Relaxed structures: I4/mmm In(101) on I4/mmm TaNi2(110)

7 cells of In(101) on 4 of TaNi2(110), with [1-5-1] along [1-10]; the film is strained by +2.5% and +1.2% in the plane and −3.0% along its normal. The learned potential PET-MAD placed the film on the substrate, for up to three pairs of terminations. DFT then relaxed up to 6 Å on each side of the interface, with the rest of the substrate held and the rest of the film rigid, and the same atoms of each slab alone.

The interface (In35Ni48Ta24), relaxed in r2SCAN+rVV10:
107
Lattice="8.8666 0 0 -4.4333 7.8066 0 0 0 38.4" pbc="T T F"
Ta 2.215 0 7.317
Ta 6.648 0 7.317
Ta -0.002 3.904 7.317
Ta 4.431 3.904 7.317
Ni 0 1.278 7.381
Ni 4.433 1.278 7.381
Ni 2.216 2.622 7.382
Ni 6.649 2.622 7.382
Ni -2.217 5.181 7.381
Ni 2.216 5.181 7.381
Ni -0.001 6.525 7.382
Ni 4.433 6.525 7.382
Ta 4.426 0 9.504
Ta 8.859 0 9.504
Ni 2.205 1.28 9.486
Ni 6.638 1.28 9.486
Ni -0.013 2.622 9.482
Ni 4.421 2.622 9.482
Ta 2.209 3.903 9.504
Ta 6.643 3.903 9.504
Ni -0.012 5.184 9.486
Ni 4.421 5.184 9.486
Ni -2.229 6.525 9.482
Ni 2.204 6.525 9.482
Ta 2.217 0 11.709
Ta 6.65 0 11.709
Ni 0 1.301 11.709
Ni 4.433 1.301 11.709
Ni 2.217 2.602 11.709
Ni 6.65 2.602 11.709
Ta 0 3.903 11.709
Ta 4.433 3.903 11.709
Ni -2.217 5.204 11.709
Ni 2.217 5.204 11.709
Ni 0 6.506 11.709
Ni 4.433 6.506 11.709
Ta 4.42 0.002 13.917
Ta 8.854 0.002 13.909
Ni 6.626 1.299 13.942
Ni -0.02 2.598 13.894
Ni 4.409 2.598 13.9
Ta 2.207 3.902 13.948
Ta 6.637 3.906 13.919
Ni -0.019 5.214 13.899
Ni 4.41 5.21 13.899
Ni -2.239 6.509 13.95
Ni 2.196 1.322 13.969
Ni 2.196 6.486 13.962
Ni -0.001 1.269 16.115
Ni 4.469 1.278 16.132
Ta 0.008 3.907 16.086
Ta 4.439 3.904 16.096
Ni -0.007 6.54 16.136
Ni 4.468 6.534 16.122
Ta 2.222 0.029 16.159
Ni 6.672 2.63 16.164
Ni -2.195 5.18 16.177
Ta 2.22 7.778 16.15
Ni 2.224 2.614 16.305
Ni 2.232 5.19 16.283
Ni 6.615 1.325 18.206
Ni -0.029 2.599 18.167
Ni 4.418 2.605 18.193
Ni -0.026 5.204 18.18
Ni 4.421 5.205 18.18
Ni -2.245 6.484 18.22
Ta 4.416 0.006 18.418
Ta 8.847 0.005 18.402
Ta 6.638 3.9 18.416
Ni 2.197 6.525 18.439
Ni 2.207 1.291 18.473
Ta 2.198 3.91 18.483
In 6.614 0.635 20.645
In 0.532 2.177 20.625
In 0.585 5.592 20.638
In 3.834 5.648 20.628
In -2.191 7.241 20.64
In 3.84 2.308 20.666
In -2.161 3.992 21.382
In 1.698 3.122 23.283
In 2.45 6.583 23.253
In 4.412 0.949 23.359
In 7.608 1.909 23.423
In 4.609 4.281 23.397
In -0.573 5.518 23.486
In -3.135 7.598 23.46
In 8.305 0.16 26.061
In 2.605 1.276 26.061
In 5.771 2.391 26.061
In 0.071 3.506 26.061
In 3.238 4.622 26.061
In -2.462 5.737 26.061
In 0.705 6.852 26.061
In 6.396 0.541 28.612
In 0.696 1.656 28.612
In 3.863 2.771 28.612
In -1.837 3.886 28.612
In 1.33 5.002 28.612
In 4.496 6.117 28.612
In -1.204 7.232 28.612
In 4.485 0.934 31.26
In 7.652 2.049 31.26
In 1.952 3.164 31.26
In 5.118 4.279 31.26
In -0.582 5.394 31.26
In 2.585 6.51 31.26
In -3.115 7.625 31.26

The strained slab of I4/mmm In(101) alone (In35), relaxed in r2SCAN+rVV10:
35
Lattice="8.8666 0 0 -4.4333 7.8066 0 0 0 24" pbc="T T F"
In 5.881 0.827 6.753
In 0.18 1.946 6.751
In 3.348 3.057 6.752
In -2.354 4.173 6.752
In 0.811 5.289 6.751
In 3.979 6.403 6.752
In -1.724 7.521 6.751
In 0.962 0.046 9.39
In 4.13 1.16 9.39
In 7.298 2.277 9.391
In 1.599 3.391 9.39
In 4.765 4.506 9.391
In -0.936 5.623 9.39
In 2.23 6.736 9.39
In 8.003 0.418 11.995
In 2.303 1.533 11.995
In 5.469 2.648 11.995
In -0.23 3.763 11.995
In 2.936 4.879 11.995
In -2.764 5.994 11.995
In 0.403 7.109 11.995
In 6.095 0.798 14.546
In 0.395 1.913 14.546
In 3.561 3.028 14.546
In -2.139 4.144 14.546
In 1.028 5.259 14.546
In 4.195 6.374 14.546
In -1.505 7.489 14.546
In 1.017 0.075 17.194
In 4.183 1.191 17.194
In 7.35 2.306 17.194
In 1.65 3.421 17.194
In 4.816 4.536 17.194
In -0.884 5.652 17.194
In 2.283 6.767 17.194
